Relaxed structures: CaAl2As2

In CaAl2As2, every As atom was replaced by P or Bi. Each began in the structure of CaAl2As2, and the atoms and the lattice relaxed within its symmetry.

CaAl2As2 (R-3m), relaxed in rSCAN (GPAW):
{"group": "R-3m", "cell": {"a": 3.977, "c": 25.486}, "sites": [["Al", "6c", 0, 0, 0.4498], ["As", "6c", 0, 0, 0.2575], ["Ca", "3a", 0, 0, 0]]}

CaAl2As2 (R-3m), relaxed in N12-SX (VASP):
{"group": "R-3m", "cell": {"a": 3.958, "c": 25.368}, "sites": [["Al", "6c", 0, 0, 0.4496], ["As", "6c", 0, 0, 0.2576], ["Ca", "3a", 0, 0, 0]]}

CaAl2P2 (R-3m), relaxed in LDA (GPAW):
{"group": "R-3m", "cell": {"a": 3.793, "c": 24.697}, "sites": [["Al", "6c", 0, 0, 0.4483], ["Ca", "3a", 0, 0, 0], ["P", "6c", 0, 0, 0.2588]]}

CaAl2P2 (R-3m), relaxed in rSCAN (GPAW):
{"group": "R-3m", "cell": {"a": 3.84, "c": 25.058}, "sites": [["Al", "6c", 0, 0, 0.4487], ["Ca", "3a", 0, 0, 0], ["P", "6c", 0, 0, 0.2576]]}

CaAl2P2 (R-3m), relaxed in N12-SX (VASP):
{"group": "R-3m", "cell": {"a": 3.813, "c": 24.932}, "sites": [["Al", "6c", 0, 0, 0.4485], ["Ca", "3a", 0, 0, 0], ["P", "6c", 0, 0, 0.2578]]}

CaAl2P2 (R-3m), relaxed in HSE06 (VASP):
{"group": "R-3m", "cell": {"a": 3.835, "c": 25.113}, "sites": [["Al", "6c", 0, 0, 0.4488], ["Ca", "3a", 0, 0, 0], ["P", "6c", 0, 0, 0.2575]]}

CaAl2P2 (R-3m), relaxed in WC (SIESTA):
{"group": "R-3m", "cell": {"a": 3.831, "c": 24.983}, "sites": [["Al", "6c", 0, 0, 0.4484], ["Ca", "3a", 0, 0, 0], ["P", "6c", 0, 0, 0.2589]]}

CaAl2Bi2 (R-3m), relaxed in LDA (GPAW):
{"group": "R-3m", "cell": {"a": 4.373, "c": 26.165}, "sites": [["Al", "6c", 0, 0, 0.4518], ["Bi", "6c", 0, 0, 0.2577], ["Ca", "3a", 0, 0, 0]]}

CaAl2Bi2 (R-3m), relaxed in rSCAN (GPAW):
{"group": "R-3m", "cell": {"a": 4.437, "c": 26.825}, "sites": [["Al", "6c", 0, 0, 0.4525], ["Bi", "6c", 0, 0, 0.2562], ["Ca", "3a", 0, 0, 0]]}

CaAl2Bi2 (R-3m), relaxed in N12-SX (VASP):
{"group": "R-3m", "cell": {"a": 4.397, "c": 26.701}, "sites": [["Al", "6c", 0, 0, 0.4524], ["Bi", "6c", 0, 0, 0.256], ["Ca", "3a", 0, 0, 0]]}

CaAl2Bi2 (R-3m), relaxed in HSE06 (VASP):
{"group": "R-3m", "cell": {"a": 4.419, "c": 26.944}, "sites": [["Al", "6c", 0, 0, 0.4527], ["Bi", "6c", 0, 0, 0.2559], ["Ca", "3a", 0, 0, 0]]}

CaAl2Bi2 (R-3m), relaxed in WC (SIESTA):
{"group": "R-3m", "cell": {"a": 4.439, "c": 26.638}, "sites": [["Al", "6c", 0, 0, 0.452], ["Bi", "6c", 0, 0, 0.2575], ["Ca", "3a", 0, 0, 0]]}

CaAl2P2 (R-3m), held on the lattice of CaAl2As2, relaxed in LDA (GPAW):
{"group": "R-3m", "cell": {"a": 3.927, "c": 25.089}, "sites": [["Al", "6c", 0, 0, 0.4481], ["Ca", "3a", 0, 0, 0], ["P", "6c", 0, 0, 0.2581]]}

CaAl2P2 (R-3m), held on the lattice of CaAl2As2, relaxed in rSCAN (GPAW):
{"group": "R-3m", "cell": {"a": 3.977, "c": 25.485}, "sites": [["Al", "6c", 0, 0, 0.4486], ["Ca", "3a", 0, 0, 0], ["P", "6c", 0, 0, 0.2569]]}

CaAl2P2 (R-3m), held on the lattice of CaAl2As2, relaxed in N12-SX (VASP):
{"group": "R-3m", "cell": {"a": 3.958, "c": 25.367}, "sites": [["Al", "6c", 0, 0, 0.4483], ["Ca", "3a", 0, 0, 0], ["P", "6c", 0, 0, 0.2569]]}

CaAl2P2 (R-3m), held on the lattice of CaAl2As2, relaxed in HSE06 (VASP):
{"group": "R-3m", "cell": {"a": 3.973, "c": 25.545}, "sites": [["Al", "6c", 0, 0, 0.4487], ["Ca", "3a", 0, 0, 0], ["P", "6c", 0, 0, 0.2567]]}

CaAl2P2 (R-3m), held on the lattice of CaAl2As2, relaxed in WC (SIESTA):
{"group": "R-3m", "cell": {"a": 3.974, "c": 25.396}, "sites": [["Al", "6c", 0, 0, 0.4482], ["Ca", "3a", 0, 0, 0], ["P", "6c", 0, 0, 0.2581]]}
